Relaxed point defects in ErSiO (R-3m)

Each is one defect in a periodic cell, named by the atoms that it adds and removes. Nearby atoms may have rearranged, and its site needn't be the most stable one. Unless it was free, the lattice is the bulk crystal's, which may come from another functional.

O in place of one Si atom (Er16O17Si15, charge -4), relaxed in r2SCAN:
48
Lattice="-7.4917 -6.488 0 7.4917 -6.488 0 1.8729 -5.4066 8.2243" pbc="T T T"
Si 0.012 -10.787 0.406
Si -5.573 -7.593 0.415
Si 1.839 -7.592 0.418
Si -3.708 -4.333 0.423
Si -0.036 -4.334 0.411
Si 3.755 -4.302 0.419
Si 5.623 -7.581 0.455
O -1.879 -7.553 2.054
Er -3.606 -8.572 2.602
Er -0.125 -8.549 2.584
Er -1.89 -5.544 2.604
Er -1.857 -11.956 2.695
Er 1.811 -11.867 2.687
Er 3.71 -8.69 2.651
Er 7.501 -8.679 2.69
Er 1.931 -5.363 2.669
O 1.839 -9.74 3.206
O 5.608 -9.69 3.215
O 3.75 -6.527 3.212
O 1.878 -3.241 3.224
O 0.005 -13.022 3.252
O -1.838 -9.902 3.257
O -3.897 -6.411 3.274
O 0.135 -6.374 3.259
O 5.621 -11.914 4.923
O 3.7 -8.681 4.9
O -3.662 -8.632 4.888
O -0.029 -8.577 4.899
O 0.021 -15.183 4.972
O -1.875 -11.95 4.983
O 1.829 -11.855 4.992
O 1.951 -5.377 4.987
Er 3.715 -12.98 5.501
Er -1.831 -9.766 5.496
Er -5.539 -9.693 5.493
Er 1.806 -9.714 5.488
Er 5.594 -9.73 5.48
Er 3.777 -6.544 5.533
Er 0.035 -6.439 5.469
Er 0 -13.008 5.654
Si -1.865 -14.063 7.645
Si 1.868 -14.044 7.657
Si 5.611 -14.036 7.709
Si -0.003 -10.854 7.67
Si -3.727 -10.814 7.715
Si 3.747 -10.811 7.714
Si 7.498 -10.816 7.706
Si 1.886 -7.543 7.716

O in place of one Si atom (Er16O17Si15, charge -1, atomic moments summing to 0.5 μB), loosely relaxed in r2SCAN:
48
Lattice="-7.4917 -6.488 0 7.4917 -6.488 0 1.8729 -5.4066 8.2243" pbc="T T T"
Si -1.893 -7.315 0.022
Si 0.011 -10.773 0.444
Si -5.591 -7.52 0.425
Si 1.838 -7.526 0.441
Si 5.62 -7.534 0.437
Si -3.621 -4.329 0.421
Si -0.133 -4.339 0.419
Si 3.733 -4.31 0.445
O -1.892 -7.4 1.733
Er 7.499 -8.638 2.638
Er -3.701 -8.526 2.635
Er -1.872 -11.844 2.679
Er 1.832 -11.808 2.679
Er 3.732 -8.598 2.652
Er -0.069 -8.549 2.663
Er -1.884 -5.376 2.71
Er 1.884 -5.352 2.677
O -0.01 -12.956 3.197
O -1.893 -9.721 3.224
O 1.859 -9.655 3.209
O 5.603 -9.664 3.225
O 3.761 -6.438 3.228
O 1.89 -3.2 3.2
O -3.844 -6.364 3.287
O 0.06 -6.421 3.295
O 0.017 -15.133 4.915
O -3.727 -8.565 4.908
O 3.741 -8.597 4.931
O 5.622 -11.866 4.977
O -1.826 -11.83 4.988
O 1.78 -11.792 5.004
O -0.022 -8.643 5.003
O 1.914 -5.349 4.979
Er -0.007 -13.007 5.46
Er 3.709 -12.896 5.514
Er -5.588 -9.682 5.468
Er -1.935 -9.652 5.499
Er 5.613 -9.692 5.488
Er 1.913 -9.637 5.496
Er 0.028 -6.445 5.522
Er 3.77 -6.433 5.51
Si -1.885 -14.062 7.658
Si 1.872 -14.041 7.664
Si 5.608 -14.039 7.733
Si 3.681 -10.756 7.717
Si 7.497 -10.771 7.698
Si -3.68 -10.742 7.715
Si 1.882 -7.556 7.734

O in place of one Si atom (Er16O17Si15, charge -3, atomic moments summing to 0.5 μB), relaxed in r2SCAN:
48
Lattice="-7.4917 -6.488 0 7.4917 -6.488 0 1.8729 -5.4066 8.2243" pbc="T T T"
Si -0.005 -10.805 0.42
Si -5.535 -7.577 0.429
Si 1.789 -7.579 0.438
Si 5.621 -7.577 0.449
Si -3.709 -4.335 0.427
Si -0.025 -4.333 0.408
Si 3.751 -4.319 0.426
O -1.872 -7.57 2.041
Er -3.602 -8.577 2.636
Er -0.125 -8.558 2.632
Er -1.884 -5.554 2.595
Er -1.868 -11.955 2.694
Er 1.822 -11.863 2.687
Er 3.716 -8.689 2.662
Er 7.501 -8.681 2.679
Er 1.923 -5.367 2.67
O 0.001 -13.012 3.233
O 1.849 -9.735 3.215
O 5.611 -9.697 3.205
O 3.745 -6.527 3.213
O 1.879 -3.242 3.219
O -1.848 -9.903 3.276
O -3.888 -6.412 3.274
O 0.131 -6.379 3.264
O 5.619 -11.916 4.918
O 3.725 -8.672 4.925
O -3.682 -8.622 4.919
O -0.028 -8.576 4.912
O 0.02 -15.17 4.951
O -1.876 -11.952 4.984
O 1.831 -11.854 4.986
O 1.952 -5.376 4.981
Er 3.723 -12.959 5.488
Er -1.836 -9.761 5.506
Er -5.559 -9.704 5.475
Er 1.816 -9.707 5.491
Er 5.612 -9.745 5.461
Er 3.769 -6.529 5.521
Er 0.033 -6.437 5.471
Er 0.003 -12.99 5.588
Si -1.806 -14.08 7.659
Si 1.818 -14.068 7.659
Si 5.591 -14.045 7.715
Si -3.725 -10.802 7.71
Si 0.006 -10.839 7.658
Si 3.741 -10.812 7.699
Si 7.489 -10.817 7.689
Si 1.903 -7.547 7.711

One O vacancy (Er36O35Si36, charge +2), relaxed in r2SCAN:
107
Lattice="3.7458 -8.6506 8.2243 -9.3646 1.0813 8.2243 -9.3646 -9.7319 0" pbc="T T T"
Si -3.746 -4.324 0.481
Er -11.391 -8.556 2.621
Er -7.336 -8.569 2.621
Er -0.004 -2.335 2.63
Er -5.606 -5.375 2.703
Er -1.888 -5.428 2.701
Er -3.767 -2.157 2.709
O -5.582 -9.744 3.222
O -7.475 -6.462 3.211
O -3.754 -6.487 3.236
O -1.904 -3.259 3.22
O -3.787 0.012 3.217
O -5.623 -3.228 3.252
O -9.366 -11.812 4.875
O -11.155 -8.697 4.864
O -7.584 -8.709 4.854
O -5.63 -11.912 4.982
O -3.749 -8.651 4.978
O -9.361 -5.421 4.968
O -5.633 -5.406 4.979
O -1.875 -5.399 4.971
O 1.87 -5.411 4.98
O -7.501 -2.158 4.989
O -3.756 -2.143 4.983
Er -7.504 -12.967 5.489
Er -13.094 -9.722 5.486
Er -5.631 -9.741 5.486
Er -1.879 -9.728 5.52
Er -11.224 -6.501 5.483
Er -7.499 -6.512 5.482
Er -3.755 -6.482 5.507
Er -0.015 -6.481 5.495
Er -9.363 -3.261 5.505
Er -5.627 -3.246 5.52
Er -1.882 -3.225 5.487
Er -9.365 -9.738 5.65
Si -9.372 -14.026 7.721
Si -11.245 -10.818 7.733
Si -7.485 -10.814 7.737
Si -3.759 -10.816 7.715
Si -13.087 -7.585 7.718
Si -9.362 -7.571 7.739
Si -5.639 -7.586 7.707
Si -1.892 -7.571 7.738
Si -11.244 -4.34 7.733
Si -7.487 -4.342 7.735
Si -3.743 -4.322 7.717
Si -5.62 -14.079 7.771
Si -15.005 -10.801 7.774
Si 0.021 -10.798 7.777
Si -16.841 -7.56 7.758
Si 1.858 -7.557 7.758
Si -9.368 -1.097 7.761
Si -5.617 -16.264 8.725
Si -11.247 -12.968 8.709
Si -7.492 -12.969 8.705
Si -3.745 -12.965 8.71
Si -16.899 -9.706 8.725
Si -13.106 -9.733 8.706
Si -9.366 -9.735 8.716
Si -5.616 -9.729 8.708
Si -1.886 -9.735 8.702
Si 1.914 -9.699 8.728
Si -14.946 -6.477 8.678
Si -11.232 -6.493 8.707
Si -7.488 -6.497 8.706
Si -3.773 -6.484 8.689
Si -0.027 -6.458 8.675
Si -9.364 -3.27 8.691
Si -5.613 -3.247 8.701
Er -13.114 -14.053 10.928
Er -9.38 -14.022 10.925
Er -5.616 -14.042 10.922
Er -14.969 -10.83 10.935
Er -11.234 -10.812 10.945
Er -7.485 -10.809 10.935
Er -3.754 -10.809 10.933
Er -13.078 -7.57 10.933
Er -9.361 -7.572 10.935
Er -5.625 -7.572 10.934
Er -1.912 -7.559 10.922
Er -7.48 -4.358 10.925
O -7.504 -15.103 11.439
O -16.84 -11.926 11.442
O -11.241 -15.13 11.451
O -13.104 -11.891 11.478
O -9.358 -11.879 11.476
O -5.62 -11.896 11.468
O -11.227 -8.653 11.477
O -7.492 -8.648 11.47
O -3.757 -8.647 11.472
O -9.368 -5.407 11.453
O -5.615 -5.412 11.47
O -11.241 -17.299 13.204
O -13.112 -14.065 13.204
O -9.355 -14.061 13.201
O -11.225 -10.815 13.225
O -7.479 -10.809 13.214
O -9.358 -7.565 13.21
O -5.62 -7.569 13.226
Er -14.983 -15.13 13.729
Er -11.229 -15.128 13.719
Er -13.103 -11.893 13.745
Er -9.354 -11.896 13.743
Er -7.497 -8.651 13.732
Er -3.742 -8.651 13.732
Si -11.241 -12.966 15.953

One interstitial O atom (Er36O37Si36, charge -2), relaxed in r2SCAN:
109
Lattice="3.7458 -8.6506 8.2243 -9.3646 1.0813 8.2243 -9.3646 -9.7319 0" pbc="T T T"
Si -3.744 -4.333 0.473
Er -11.228 -8.661 2.709
Er -7.505 -8.652 2.714
Er -5.627 -5.392 2.701
Er -1.865 -5.417 2.699
Er -3.744 -2.162 2.694
Er 0.005 -2.167 2.699
O -7.483 -6.493 3.245
O -3.76 -6.458 3.249
O -5.613 -3.237 3.234
O -1.871 -3.233 3.235
O -3.74 0.001 3.245
O -9.366 -9.737 3.254
O -5.648 -9.733 3.256
O -9.37 -11.895 4.98
O -5.644 -11.893 4.975
O -11.239 -8.661 4.989
O -7.496 -8.658 4.99
O -3.753 -8.644 4.992
O -9.349 -5.437 4.975
O -5.626 -5.401 4.979
O -1.89 -5.38 4.969
O 1.891 -5.382 4.973
O -7.461 -2.162 4.968
O -3.744 -2.157 4.97
Er -1.752 -9.803 5.413
Er -7.498 -12.964 5.519
Er -13.116 -9.727 5.525
Er -9.366 -9.731 5.53
Er -5.597 -9.731 5.526
Er -11.245 -6.477 5.525
Er -7.482 -6.503 5.523
Er -3.74 -6.499 5.514
Er -0.001 -6.407 5.52
Er -9.297 -3.284 5.523
Er -5.604 -3.242 5.511
Er -1.882 -3.233 5.515
Si -5.629 -14.064 7.747
Si -9.366 -14.047 7.746
Si -14.986 -10.818 7.732
Si -3.753 -10.818 7.722
Si -0.001 -10.817 7.747
Si -16.861 -7.568 7.732
Si -13.11 -7.572 7.735
Si -5.618 -7.569 7.732
Si -1.873 -7.572 7.712
Si 1.876 -7.574 7.721
Si -11.233 -4.33 7.72
Si -7.484 -4.328 7.74
Si -3.741 -4.319 7.727
Si -9.355 -1.082 7.722
Si -11.245 -10.812 7.753
Si -7.485 -10.815 7.755
Si -9.366 -7.561 7.752
Si -5.622 -16.226 8.721
Si -11.24 -12.971 8.727
Si -7.491 -12.974 8.736
Si -3.746 -12.976 8.717
Si -16.853 -9.727 8.717
Si -13.12 -9.73 8.727
Si -9.363 -9.728 8.703
Si -5.611 -9.727 8.726
Si -1.88 -9.73 8.694
Si 1.881 -9.733 8.696
Si -14.99 -6.485 8.709
Si -11.241 -6.482 8.729
Si -7.486 -6.485 8.726
Si -3.734 -6.481 8.701
Si 0.001 -6.499 8.703
Si -9.365 -3.241 8.713
Si -5.613 -3.245 8.716
Er -9.363 -14.137 10.928
Er -13.096 -14.03 10.936
Er -5.623 -14.046 10.934
Er -14.97 -10.814 10.933
Er -3.767 -10.814 10.922
Er -1.866 -7.581 10.93
Er -13.177 -7.529 10.926
Er -5.554 -7.527 10.92
Er -7.501 -4.337 10.93
Er -11.12 -10.746 11.035
Er -7.611 -10.743 11.035
Er -9.365 -7.702 11.032
O -9.366 -12.076 11.406
O -11.394 -8.561 11.403
O -7.337 -8.557 11.401
O -11.255 -15.163 11.475
O -7.474 -15.164 11.48
O -16.86 -11.89 11.462
O -13.12 -11.892 11.461
O -5.61 -11.901 11.456
O -3.72 -8.652 11.474
O -9.367 -5.392 11.455
O -5.61 -5.378 11.47
O -9.364 -9.732 12.34
O -11.233 -17.305 13.211
O -13.119 -14.087 13.203
O -9.362 -14.071 13.218
O -5.609 -7.573 13.212
O -11.393 -10.907 13.27
O -7.332 -10.903 13.269
O -9.364 -7.386 13.265
Er -9.363 -11.759 13.64
Er -7.611 -8.719 13.637
Er -14.997 -15.167 13.737
Er -11.227 -15.126 13.742
Er -3.759 -8.65 13.74
Er -13.175 -11.937 13.753
Si -11.243 -12.978 15.947
